Relaxed surfaces of SeBa2GaLiP2 (I-4m2)

Miller indices refer to the conventional cell with roughly a = 4.0 Å, c = 21.0 Å. A slab's termination, or an adsorbate's site, needn't be the most stable one. Unless it was free, the lattice is the bulk crystal's, which may come from another functional.

A (1 1 10) slab (14 Ba, 7 Ga, 7 Li, 14 P and 7 Se atoms), relaxed in r2SCAN:
49
Lattice="5.6378 0 0 0 17.6494 0 0 0 26.5805" pbc="T T F"
P 0.136 2.458 7.81
Li 1.463 4.575 7.967
Se 5.608 13.414 8.185
Ba 0.049 16.844 8.256
Ba 5.541 10.183 8.437
Ga 4.553 4.354 8.516
P 5.416 6.441 8.488
P 2.87 17.633 9.535
Li 4.241 2.023 9.74
Ba 2.816 14.058 9.688
Ga 1.451 2.079 9.753
Se 2.74 10.752 9.826
P 2.802 4.051 10.114
Ba 2.705 7.369 10.055
P 0.008 15.473 11.304
Li 1.443 17.448 11.543
Se 5.577 8.748 11.629
Ga 4.228 17.437 11.552
Ba 5.596 5.209 11.738
Ba 0.002 12.184 11.731
P 0.004 1.781 11.792
P 2.816 13.22 12.992
Ba 2.793 2.934 13.322
Se 2.772 6.394 13.29
Ba 2.793 9.854 13.258
Ga 1.406 15.219 13.29
Li 4.216 15.219 13.29
P 2.816 17.217 13.588
Ba 0.002 0.604 14.85
Ba 5.596 7.579 14.843
P 0.004 11.007 14.789
Se 5.577 4.039 14.951
Li 1.443 12.989 15.037
Ga 4.228 13.001 15.029
P 0.008 14.964 15.277
Ba 2.705 5.419 16.526
P 2.802 8.737 16.467
Se 2.74 2.036 16.754
Ga 1.451 10.709 16.827
Li 4.241 10.764 16.841
Ba 2.816 16.379 16.892
P 2.87 12.804 17.046
Ba 5.541 2.605 18.143
P 5.416 6.346 18.092
Ga 4.553 8.434 18.065
Ba 0.049 13.594 18.325
Se 5.608 17.023 18.396
Li 1.463 8.213 18.614
P 0.136 10.33 18.77

A (105) slab (8 Ba, 4 Ga, 4 Li, 8 P and 4 Se atoms), relaxed in r2SCAN with the first 14 atoms held:
28
Lattice="3.9865 0 0 -1.9933 14.5662 0 0 0 25.9756" pbc="T T F"
Li 1.993 8.893 10.807
P 1.993 6.48 11.277
Ba 0 3.745 11.444
Se 1.993 0.928 11.534
Ba 1.993 12.677 11.624
P 0 9.942 11.791
Ga 0 7.529 12.261
Li 1.993 6.166 13.715
P 1.993 3.753 14.184
Ba 0 1.018 14.351
Se 0 12.767 14.441
Ba 1.993 9.95 14.532
P 0 7.215 14.699
Ga 0 4.802 15.168
Li 1.993 11.704 7.875
P 1.993 9.207 8.303
Ba 0 6.556 8.618
Se 1.993 3.644 8.705
Ba 0 0.882 8.853
P 0 12.683 8.969
Ga 0 10.284 9.242
Li 1.993 3.591 16.655
Ba 1.993 12.613 17.169
Ba 1.993 7.288 17.286
Se 0 10.051 17.387
P 1.993 1.047 17.565
P 0 4.632 17.595
Ga 0 2.297 17.898

A (118) slab (24 Ba, 12 Ga, 12 Li, 24 P and 12 Se atoms), relaxed in r2SCAN with the first 30 atoms held:
84
Lattice="11.2756 0 0 2.8189 15.4915 0 0 0 27.398" pbc="T T F"
Ba 5.638 1.815 11.766
Ba 11.276 1.815 11.766
P 2.819 9.94 12.169
P 8.457 9.94 12.169
Li 4.228 11.953 12.25
Ga 7.047 11.953 12.25
Li 9.866 11.953 12.25
Ga 12.685 11.953 12.25
P 2.819 13.965 12.33
P 8.457 13.965 12.33
Ba 2.819 6.599 12.734
Ba 8.457 6.599 12.734
Se 2.819 3.181 13.216
Se 8.457 3.181 13.216
Ba 5.638 15.254 13.699
Ba 11.276 15.254 13.699
P 5.638 7.889 14.102
P 11.276 7.889 14.102
Ga 4.228 9.901 14.183
Li 7.047 9.901 14.183
Ga 9.866 9.901 14.183
Li 12.685 9.901 14.183
P 5.638 11.913 14.263
P 11.276 11.913 14.263
Ba 5.638 4.547 14.667
Ba 11.276 4.547 14.667
Se 5.638 1.129 15.149
Se 11.276 1.129 15.149
Ba 2.819 13.203 15.632
Ba 8.457 13.203 15.632
Li 7.095 0.636 8.105
Li 1.446 0.831 8.185
Ba 11.186 5.897 8.274
P 8.572 14.044 8.261
P 2.944 14.188 8.263
P 5.451 2.508 8.375
P 10.978 2.711 8.414
Ga 4.539 0.504 8.725
Ga 10.144 0.635 8.709
Ba 2.839 11.048 8.98
Ba 8.513 10.973 9.009
Se 2.564 7.548 9.12
Se 8.623 7.52 9.16
Ba 8.045 3.845 9.612
Ba 3.056 3.976 9.729
P 5.668 11.906 10.22
P 11.319 11.951 10.221
Ga 4.26 14.029 10.248
Ga 9.892 14.014 10.239
P 2.808 0.522 10.341
P 8.415 0.54 10.329
Li 7.053 13.928 10.26
Li 12.697 13.996 10.253
Ba 5.639 8.476 10.757
Ba 11.299 8.72 11.039
Se 5.61 5.273 11.345
Se 11.299 5.271 11.343
P 2.801 5.851 16.092
Ga 1.436 7.882 16.116
Li 4.282 7.901 16.116
P 8.445 5.909 16.187
Ga 7.09 7.946 16.193
P 2.837 9.874 16.157
P 8.505 9.923 16.179
Li 9.921 7.969 16.252
Ba 2.731 2.577 16.5
Ba 8.444 2.589 16.501
Se 5.573 14.784 17.164
Se 11.296 14.784 17.159
Ga 4.507 5.769 17.74
Ga 10.181 5.773 17.794
Ba 5.898 11.398 17.778
Ba 11.053 11.355 17.867
P 5.396 3.736 18.083
P 11.06 3.71 18.076
Li 1.461 5.53 18.223
P 11.492 7.747 18.205
P 5.717 7.774 18.203
Li 7.07 5.639 18.334
Ba 5.59 0.259 18.431
Ba 11.228 0.03 18.545
Se 2.836 12.277 19.03
Se 8.456 12.706 18.978
Ba 2.946 9.08 19.144

A (107) slab (20 Ba, 10 Ga, 10 Li, 20 P and 10 Se atoms), relaxed in r2SCAN with the first 28 atoms held:
70
Lattice="7.973 0 0 -1.9933 17.5365 0 0 0 27.8744" pbc="T T F"
P 0 13.696 12.441
P 3.987 13.696 12.441
Ga 0 11.238 12.504
Ga 3.987 11.238 12.504
Ba 1.993 16.421 12.73
Ba 5.98 16.421 12.73
Se 1.993 1.677 13.108
Se 5.98 1.677 13.108
Ba 0 4.47 13.486
Ba 3.987 4.47 13.486
Li 1.993 9.653 13.711
Li 5.98 9.653 13.711
P 1.993 7.195 13.775
P 5.98 7.195 13.775
Ga 0 8.067 14.919
Ga 3.987 8.067 14.919
P 0 10.524 14.856
P 3.987 10.524 14.856
Ba 1.993 13.249 15.145
Ba 5.98 13.249 15.145
Se 0 16.042 15.523
Se 3.987 16.042 15.523
Ba 0 1.298 15.901
Ba 3.987 1.298 15.901
Li 1.993 6.481 16.126
Li 5.98 6.481 16.126
P 1.993 4.023 16.189
P 5.98 4.023 16.189
Ba -0.001 6.008 8.027
Se 1.925 8.379 8.283
Se 6.046 8.377 8.282
Ba -0.002 11.031 8.73
Ba 3.986 10.97 8.819
P 2.001 13.626 8.87
P 5.972 13.63 8.873
Li 1.995 16.114 8.877
Li 5.976 16.116 8.88
Ga 0.002 14.493 9.981
Ga 3.984 14.499 9.987
P 0.004 16.89 10.103
P 3.981 16.897 10.106
Ba 3.987 1.952 10.414
Ba 3.983 7.223 10.409
Ba 0.001 1.873 10.491
Se 1.913 4.653 10.488
Se 6.063 4.658 10.497
Ba 0 7.868 11.173
Li 1.992 12.902 11.263
Li 5.982 12.902 11.263
P 1.999 10.382 11.399
P 5.975 10.382 11.398
P 0.004 7.404 17.322
P 3.983 7.402 17.318
Ba 1.992 10.194 17.305
Ga -0.039 4.91 17.355
Ga 4.026 4.907 17.356
Ba 5.978 10.114 17.394
Se -0.002 12.834 17.978
Se 3.988 12.832 17.983
Ba 1.992 15.401 18.185
Ba 5.975 15.403 18.183
Li 1.994 3.252 18.517
Li 5.98 3.38 18.591
P 1.994 0.591 19.032
P 5.981 0.629 19.038
Ga 0.01 1.808 19.51
Ga 3.977 1.808 19.512
P -0.004 4.121 19.655
P 3.99 4.119 19.657
Ba 1.995 6.434 19.691
